Relaxed structures: amorphous W51B40Ta9

A learned potential made each cell by melting and quenching, and DFT then relaxed it at 0 K.

A cell of the glass, with its volume free (B39Ta9W50), relaxed in r2SCAN:
98
Lattice="10.6794 0 0 0 10.6794 0 0 0 10.6794" pbc="T T T"
B 3.013 8.926 0.012
W 3.697 0.389 0.368
W 1.393 1.868 0.619
W 9.546 0.646 0.928
B 9.512 9.011 0.913
B 7.331 0.815 0.977
W 5.661 2.406 1.138
B 7.697 6.157 1.117
W 1.066 9.352 1.229
B 1.672 6.928 1.317
W 5.656 6.83 1.638
B 5.668 0.001 1.668
B 8.208 2.243 1.715
B 5.082 4.622 1.656
Ta 9.872 6.808 1.662
W 7.519 9.295 1.713
B 3.449 2.076 1.776
W 10.208 3.559 1.796
B 1.853 3.881 1.785
B 0.97 5.393 2.22
Ta 3.401 8.509 2.214
W 7.424 4.279 2.318
B 0.558 0.612 2.39
W 3.209 5.584 2.549
W 9.761 9.421 3.101
W 4.065 0.466 3.25
W 6.94 1.11 3.239
W 7.583 7.092 3.264
W 1.941 2.096 3.447
W 4.776 3.177 3.452
W 1.239 7.277 3.635
W 5.636 8.992 3.678
W 9.63 1.657 3.82
W 9.589 4.887 3.906
B 9.691 7.205 3.861
W 1.446 10.116 4.117
B 3.617 7.385 4.386
B 0.504 3.389 4.482
Ta 5.363 5.772 4.617
B 3.462 9.16 4.574
B 2.665 6.036 4.852
B 3.776 1.928 5.022
W 7.299 3.626 5.007
Ta 7.792 9.911 5.03
B 10.159 10.508 5.138
W 2.754 3.959 5.278
B 6.68 7.767 5.284
B 9.725 3.172 5.509
W 5.83 1.326 5.66
B 5.051 3.567 5.662
W 8.38 6.439 5.652
W 10.24 8.279 5.652
W 0.63 5.303 5.886
W 3.25 0.119 6.202
Ta 0.672 1.626 6.212
B 9.007 4.455 6.315
W 4.803 8.224 6.314
B 0.96 9.988 6.347
W 2.123 7.868 6.377
B 6.362 6.629 6.64
B 5.26 10.255 6.935
Ta 8.261 2.08 7.125
B 6.099 3.147 7.087
B 7.106 10.593 7.223
W 9.551 10.325 7.266
B 1.596 3.326 7.413
W 3.866 3.162 7.548
W 7.789 8.293 7.483
B 0.512 8.773 7.623
W 7.474 4.994 7.869
W 10.152 6.649 7.979
W 10.204 3.916 8.126
B 3.471 7.22 8.061
W 2.254 5.313 8.156
B 5.952 9.409 8.311
W 5.433 1.097 8.535
W 3.649 9.454 8.562
W 2.451 1.269 8.659
B 5.699 3.626 8.75
W 5.667 7.083 8.704
B 4.443 4.942 8.902
W 10.473 1.35 9.075
B 1.439 3.244 9.294
W 1.566 7.778 9.353
W 7.748 10.54 9.449
W 10.103 9.265 9.54
B 1.776 10.141 9.905
Ta 7.983 2.604 10.035
B 10.241 6.925 10.079
W 7.929 7.577 10.096
B 10.405 3.225 10.252
W 9.009 5.079 10.301
W 6.239 4.992 10.401
W 3.694 6.614 10.483
B 5.982 0.659 10.593
Ta 3.5 3.654 10.604
W 1.058 5.151 10.572
Ta 5.455 9.044 10.636

A cell of the glass, with its volume free (B41Ta9W52), relaxed in r2SCAN:
102
Lattice="10.7844 0 0 0 10.7844 0 0 0 10.7844" pbc="T T T"
W 1.562 8.63 0.025
W 5.664 7.908 0.241
W 7.074 10.201 0.301
W 9.347 5.243 0.365
B 3.713 9.235 0.381
W 9.901 2.224 0.736
W 3.63 2.716 0.707
B 0.083 6.962 0.677
B 7.535 1.631 0.843
B 7.03 6.107 0.793
W 1.389 0.548 1.125
B 1.394 2.627 1.304
B 7.305 4.449 1.26
B 4.707 6.277 1.27
Ta 8.493 7.863 1.253
W 1.206 4.675 1.514
W 4.457 0.317 1.578
B 1.626 6.934 1.672
B 2.616 9.751 1.703
B 8.776 9.966 2.022
B 6.624 0.696 2.079
W 6.053 2.82 2.128
B 10.135 0.276 2.18
B 8.038 5.796 2.186
W 3.808 4.809 2.419
W 3.621 8.007 2.38
Ta 0.498 8.898 2.511
B 2.427 2.215 2.597
W 10.217 6.353 2.756
W 6.024 6.612 2.882
W 6.486 9.304 2.872
Ta 8.819 3.855 2.993
W 0.273 2.113 3.205
B 4.018 2.347 3.3
W 8.365 1.015 3.502
B 0.292 4.391 3.548
Ta 2.603 0.141 3.782
W 1.686 6.529 3.984
B 10.781 10.756 4.023
W 8.982 9.042 4.102
B 4.446 9.374 4.124
W 5.572 0.839 4.239
W 8.212 6.586 4.32
B 7.159 2.762 4.363
W 2.312 3.794 4.425
B 2.821 8.591 4.463
W 5.276 3.959 4.701
B 10.402 7.392 4.881
B 6.196 6.074 5.017
B 7.315 10.39 5.011
B 0.369 3.166 5.136
W 3.994 6.438 5.109
W 6.091 8.38 5.427
W 0.859 9.153 5.412
W 10.325 5.193 5.454
W 9.242 2.491 5.699
W 1.073 1.139 5.907
W 7.678 4.519 5.869
Ta 3.697 1.985 6.011
B 2.151 5.44 6
W 9.489 10.707 6.068
B 3.664 4.334 6.425
Ta 3.652 9.877 6.423
B 7.679 9.448 6.498
W 6.279 0.373 6.95
Ta 8.823 7.508 6.864
W 0.797 6.913 6.971
B 4.403 7.751 7.001
W 1.286 3.694 7.166
W 5.841 5.998 7.173
W 5.893 2.956 7.506
B 8.166 3.11 7.638
B 4.401 1.194 8.005
W 3.214 5.913 8.007
B 1.617 1.345 8.09
B 7.292 4.606 8.112
W 9.558 4.918 8.084
W 0.81 9.743 8.057
W 6.227 8.637 8.217
B 7.595 1.558 8.392
Ta 9.972 1.733 8.402
W 8.523 10.185 8.454
B 4.877 10.445 8.537
W 3.546 3.193 8.666
B 1.645 7.491 8.879
W 3.599 8.583 8.98
B 5.039 6.785 9.146
W 7.45 6.402 9.401
W 10.067 7.608 9.413
W 0.926 5.368 9.551
W 3.063 0.406 9.727
B 0.83 0.529 9.705
B 10.138 3.66 9.817
B 7.995 8.545 9.837
W 5.67 1.553 9.945
W 7.814 3.345 9.933
W 1.351 2.736 9.953
B 8.319 1.05 10.133
Ta 5.418 4.692 10.329
B 5.007 10.022 10.262
W 3.126 6.345 10.67
W 9.913 10.136 10.773

A cell of the glass, with its volume free (B39Ta9W50), relaxed in r2SCAN:
98
Lattice="10.6602 0 0 0 10.6602 0 0 0 10.6602" pbc="T T T"
W 9.362 1.878 0.058
W 7.664 6.129 0.07
W 6.233 1.916 0.327
W 1.942 2.515 0.409
B 7.385 8.369 0.464
B 3.97 1.744 0.643
B 4.883 0.172 0.693
W 9.09 9.958 0.748
Ta 4.564 8.513 0.809
W 10.373 4.453 0.929
B 1.237 6.164 0.974
B 3.041 6.186 1.078
B 0.619 9.317 1.089
W 9.929 7.421 1.348
W 7.746 3.807 1.443
B 6.017 5.45 1.437
B 1.965 4.581 1.487
W 2.758 10.498 1.451
W 4.279 3.981 1.58
W 6.551 9.947 1.807
B 9.636 2.658 1.975
B 8.844 5.628 2.316
Ta 0.26 0.782 2.423
W 7.941 1.29 2.533
W 1.897 7.842 2.51
B 6.185 2.829 2.636
W 6.842 7.359 2.561
W 4.7 1.356 2.755
W 4.415 6.385 2.855
W 1.927 3.197 3.226
W 0.5 5.66 3.258
W 8.988 9.232 3.331
B 2.004 9.871 3.378
W 4.271 9.118 3.484
W 6.526 4.792 3.642
W 9.196 3.706 3.795
B 10.471 7.67 3.979
W 2.512 0.95 4.529
B 0.302 2.223 4.543
W 8.593 6.482 4.461
W 6.553 10.011 4.51
B 4.672 0.726 4.838
W 9.121 0.738 4.792
W 4.008 4.008 4.849
Ta 6.598 2.328 4.943
B 0.377 3.983 4.856
B 1.843 4.844 4.884
W 2.929 6.836 4.989
W 0.725 9.39 5.033
W 6.055 7.426 5.509
B 7.786 4.289 5.607
B 0.456 1.043 5.746
B 9.409 4.959 5.864
B 5.649 0.474 6.15
W 0.269 6.567 6.167
Ta 3.801 9.614 6.186
W 1.716 3.004 6.335
B 1.87 8.162 6.337
Ta 8.635 8.775 6.334
W 9.493 2.835 6.421
B 2.604 5.055 6.492
B 4.253 7.383 6.626
B 10.193 10.526 6.651
B 6.278 9.399 6.762
W 4.199 1.952 6.942
W 7.619 0.654 7.063
W 4.892 5.378 7.133
W 1.673 0.446 7.389
Ta 7.862 5.918 7.387
W 6.776 3.216 7.514
B 10.057 4.845 7.537
B 1.253 4.918 7.759
B 5.355 10.619 7.774
W 2.566 6.794 7.916
B 6.9 8.149 7.867
W 0.431 8.706 7.908
B 8.867 2.135 8.38
B 2.573 9.298 8.384
W 4.697 8.42 8.503
B 5.831 1.478 8.704
B 2.481 2.247 8.66
W 0.348 3.073 8.764
W 9.427 10.628 8.778
B 6.273 4.882 8.956
B 7.56 1.488 9.233
W 8.517 4.093 9.301
W 8.617 8.138 9.268
W 3.836 0.416 9.397
Ta 10.558 6.251 9.388
W 4.458 3.239 9.482
B 6.423 7.691 9.626
W 6.583 10.076 9.703
W 2.277 4.905 9.909
Ta 1.021 0.154 10.031
W 4.738 6.08 10.136
B 10.581 8.73 10.156
Ta 2.105 8.004 10.366
B 6.121 4.312 10.641

A cell of the glass, with its volume free (B41Ta9W52), relaxed in r2SCAN:
102
Lattice="10.7865 0 0 0 10.7865 0 0 0 10.7865" pbc="T T T"
B 1.897 0.808 0.006
B 5.202 0.489 0.219
W 8.436 5.933 0.17
W 5.792 4.86 0.474
B 8.34 8.31 0.506
W 3.592 6.818 0.649
B 1.277 6.986 0.646
Ta 3.755 2.388 0.664
B 10.022 4.411 0.708
B 10.521 6.191 0.989
W 6.35 7.656 1.069
B 9.374 9.556 1.08
Ta 9.213 1.162 1.215
W 0.684 10.134 1.234
B 5.574 9.861 1.367
B 3.909 4.677 1.648
W 3.424 10.625 1.609
W 1.613 4.737 1.669
B 10.411 3.186 1.817
W 8.026 3.602 1.79
W 6.109 1.178 2.234
B 7.067 5.662 2.2
B 5.202 6.126 2.224
W 1.197 1.688 2.278
B 2.091 7.215 2.421
W 7.597 9.65 2.4
Ta 10.583 7.81 2.609
B 1.992 8.938 2.561
W 4.145 8.309 2.764
W 9.99 5.182 2.95
B 8.143 0.886 3.347
W 5.597 4.046 3.288
W 3.357 2.307 3.545
W 3.508 5.839 3.605
W 10.05 10.446 3.562
B 1.201 6.136 3.656
W 6.699 7.309 3.758
W 9.719 2.485 3.888
B 8.674 8.492 4.02
W 2.355 10.584 4.072
B 5.304 1.973 4.194
B 8.973 6.848 4.236
W 1.309 4.025 4.432
W 5.067 10.524 4.364
W 7.856 4.841 4.455
W 1.737 8.143 4.775
W 7.303 2.022 5.031
B 3.774 4.132 5.079
B 0.565 10.218 5.24
Ta 7.551 10.068 5.276
B 5.367 3.191 5.465
W 4.705 7.772 5.483
W 1.068 1.684 5.569
W 10.406 5.82 5.629
W 5.562 5.417 5.897
W 10.022 8.627 5.856
B 3.513 9.607 5.866
B 2.653 3.121 6.058
W 2.59 5.832 6.135
W 3.771 1.056 6.33
W 7.755 7.275 6.265
B 6.004 0.654 6.372
W 9.738 0.438 6.539
W 9.45 3.269 6.462
B 8.035 5.048 6.61
B 2.874 8.178 6.719
B 5.913 2.341 6.862
W 1.645 10.101 7.078
B 5.898 7.172 7.334
B 8.203 9.396 7.435
W 4.195 3.749 7.5
Ta 5.758 9.474 7.459
W 1.05 4.013 7.599
Ta 0.893 7.381 7.728
W 7.673 1.064 7.863
B 0.138 1.99 7.863
B 9.289 8.097 8.034
W 9.269 5.877 8.245
B 10.545 9.378 8.193
W 3.974 7.003 8.331
B 6.485 3.077 8.392
B 2.226 5.696 8.373
B 3.563 10.454 8.386
W 6.481 5.31 8.557
W 2.287 1.684 8.679
Ta 5.128 1.223 8.782
W 7.308 7.86 9.135
Ta 9.13 3.27 9.277
W 10.558 0.448 9.397
B 5.201 3.513 9.572
W 2.032 9.408 9.688
W 0.444 5.406 9.834
B 2.002 7.031 9.771
B 8.531 1.141 9.874
Ta 3.205 4.585 9.965
B 5.447 6.756 10.047
B 3.53 0.344 10.147
W 4.721 9.139 10.067
W 10.274 8.122 10.249
W 7.2 10.262 10.408
W 6.782 2.298 10.633
W 0.821 2.841 10.601

A cell of the glass, with its volume free (B39Ta9W50), relaxed in r2SCAN:
98
Lattice="10.6411 0 0 0 10.6411 0 0 0 10.6411" pbc="T T T"
B 8.361 8.237 0.047
Ta 4.284 3.597 0.209
W 5.979 0.952 0.303
B 6.754 9.282 0.289
W 0.712 6.352 0.607
B 5.346 8.261 0.619
W 0.105 1.264 0.654
W 8.404 5.772 0.699
W 3.022 8.045 0.754
B 8.197 1.726 0.888
W 5.404 6.017 0.879
W 8.7 10.191 0.977
B 6.63 4.23 1.124
B 9.514 7.989 1.277
W 2.808 1.397 1.365
W 1.307 3.667 1.517
B 4.84 2.011 1.946
B 10.082 4.86 1.897
W 0.913 9.307 1.892
W 7.13 7.808 2.003
Ta 4.553 10.097 2.116
W 8.337 3.461 2.3
Ta 3.127 5.67 2.274
B 4.782 7.758 2.266
B 9.08 1.338 2.355
B 3.39 3.343 2.411
B 6.999 5.486 2.418
B 1.348 7.22 2.654
B 10.174 0.088 2.765
B 0.879 5.504 2.841
W 6.778 1.048 2.859
W 5.544 3.826 3.035
W 9.649 6.738 3.123
W 0.954 1.619 3.232
B 2.598 10.59 3.349
W 8.565 9.438 3.495
W 3.07 8.205 3.739
W 5.407 6.388 3.929
W 3.919 1.8 4.006
W 10.255 4.1 4.136
W 2.245 3.888 4.443
W 5.937 8.949 4.437
B 7.766 7.394 4.506
W 9.285 1.273 4.626
W 7.593 5.004 4.592
W 0.652 9.813 4.637
B 3.36 5.784 4.65
B 5.514 0.5 4.781
B 7.273 0.15 4.878
B 9.912 8.107 4.865
W 1.177 6.653 4.995
W 6.735 2.423 5.218
W 3.601 10.079 5.489
B 8.767 3.272 5.621
W 1.252 1.677 5.91
W 4.77 4.289 5.868
B 1.996 8.528 5.994
B 4.77 1.617 6.074
B 3.321 2.527 6.093
W 8.447 9.363 6.124
Ta 9.285 6.379 6.179
B 2.364 5.233 6.287
W 3.725 7.098 6.348
B 10.279 0.118 6.466
W 6.475 6.83 6.502
B 1.592 10.189 6.721
W 0.056 3.82 6.756
B 5.05 8.813 6.934
W 6.179 0.134 6.953
W 7.539 4.26 7.237
W 0.049 8.591 7.253
Ta 8.657 1.68 7.384
W 3.314 0.815 7.728
B 8.151 7.789 7.694
B 6.701 8.74 7.682
B 9.478 5.137 8.04
Ta 2.636 3.569 8.087
W 1.107 6.006 8.147
W 5.487 2.442 8.213
B 4.813 7.531 8.281
Ta 2.683 8.748 8.262
W 5.4 5.237 8.445
Ta 0.518 0.918 8.55
B 7.036 1.017 8.942
W 8.29 9.77 8.914
B 8.045 5.186 9.219
W 9.482 6.927 9.188
W 5.23 9.686 9.306
W 6.721 7.341 9.531
B 3.427 1.853 9.631
W 3.297 6.218 9.592
Ta 10.238 3.725 9.691
B 8.73 1.301 9.846
W 7.381 3.189 9.958
W 0.317 8.939 10.005
B 1.788 4.606 10.104
B 1.849 2.697 10.172
W 2.584 10.372 10.231

A cell of the glass, with its volume free (B41Ta9W52), relaxed in r2SCAN:
102
Lattice="10.7692 0 0 0 10.7692 0 0 0 10.7692" pbc="T T T"
W 8.951 3.391 0.348
W 6.862 7.456 0.336
B 0.093 7.46 0.443
B 6.923 9.743 0.387
B 5.219 2.997 0.457
W 0.565 5.1 0.601
B 5.312 9.172 0.582
W 5.074 5.554 0.726
W 2.539 6.877 0.927
W 1.009 9.523 0.877
W 7.962 0.895 0.952
B 4.589 7.731 0.987
B 0.295 2.697 1.117
W 3.146 3.928 1.078
B 7.175 5.158 1.106
W 9.107 8.984 1.113
W 5.45 0.457 1.233
W 9.089 6.22 1.54
W 2.141 1.174 1.713
B 4.169 2.094 1.699
B 1.4 3.272 2.336
W 3.405 9.337 2.388
B 8.304 2.61 2.531
Ta 5.978 3.297 2.504
B 8.036 4.392 2.488
W 10.087 0.97 2.593
W 0.6 7.59 2.55
W 6.357 8.961 2.657
B 4.277 5.059 2.8
B 8.414 10.083 2.824
W 10.128 3.786 3.021
W 6.609 6.123 3.13
B 10.141 9.519 3.348
W 1.855 5.177 3.446
W 3.429 3.035 3.566
W 3.885 7.133 3.642
W 4.538 0.653 3.706
B 10.391 6.006 3.734
W 7.221 0.944 3.769
B 8.74 5.442 3.918
W 8.861 7.716 4.039
W 1.356 10.292 4.016
B 4.654 9.202 4.283
W 1.172 2.231 4.43
B 8.961 10.558 4.369
B 5.539 2.589 4.74
W 7.714 3.548 4.715
B 6.112 10.021 4.695
B 2.99 8.911 4.853
W 1.175 7.431 5.007
Ta 4.832 4.939 5.102
W 6.175 7.848 5.267
B 2.312 4.001 5.445
W 9.573 1.624 5.456
B 2.519 5.771 5.526
W 10.625 4.636 5.589
W 10.147 9.496 5.816
W 3.696 2.198 6.032
B 1.039 0.54 6.083
B 7.429 1.811 6.228
B 8.202 8.057 6.208
Ta 7.64 5.719 6.271
Ta 4.589 10.243 6.426
W 7.538 10.302 6.403
W 3.827 7.323 6.588
B 1.513 6.464 6.982
W 10.084 7.05 6.987
Ta 1.799 9.114 6.972
W 1.04 2.619 7.109
W 5.947 3.382 7.074
B 6.349 1.083 7.436
W 2.992 4.801 7.512
B 5.384 5.63 7.574
W 8.746 3.254 7.716
B 8.848 8.856 7.701
W 10.296 0.443 7.903
B 4.744 1.509 8.025
Ta 6.616 7.875 8.015
W 2.617 0.465 8.129
B 3.18 2.626 8.19
B 8.947 5.512 8.202
B 4.058 8.94 8.239
B 10.538 8.935 8.288
Ta 0.301 4.902 8.555
B 10.358 2.431 8.985
W 5.605 10.334 9.135
B 1.008 9.89 9.241
W 4.336 6.923 9.293
W 1.359 7.402 9.256
B 8.797 1.634 9.415
W 4.568 4.055 9.382
Ta 7.053 5.13 9.353
W 8.294 10.078 9.447
W 6.637 2.129 9.534
W 9.333 7.345 9.599
W 1.577 2.826 9.881
B 2.509 5.265 9.893
B 9.299 5.201 10.034
Ta 3.839 1.54 10.223
B 1.853 0.41 10.296
W 3.298 9.414 10.356
W 10.483 0.839 10.677
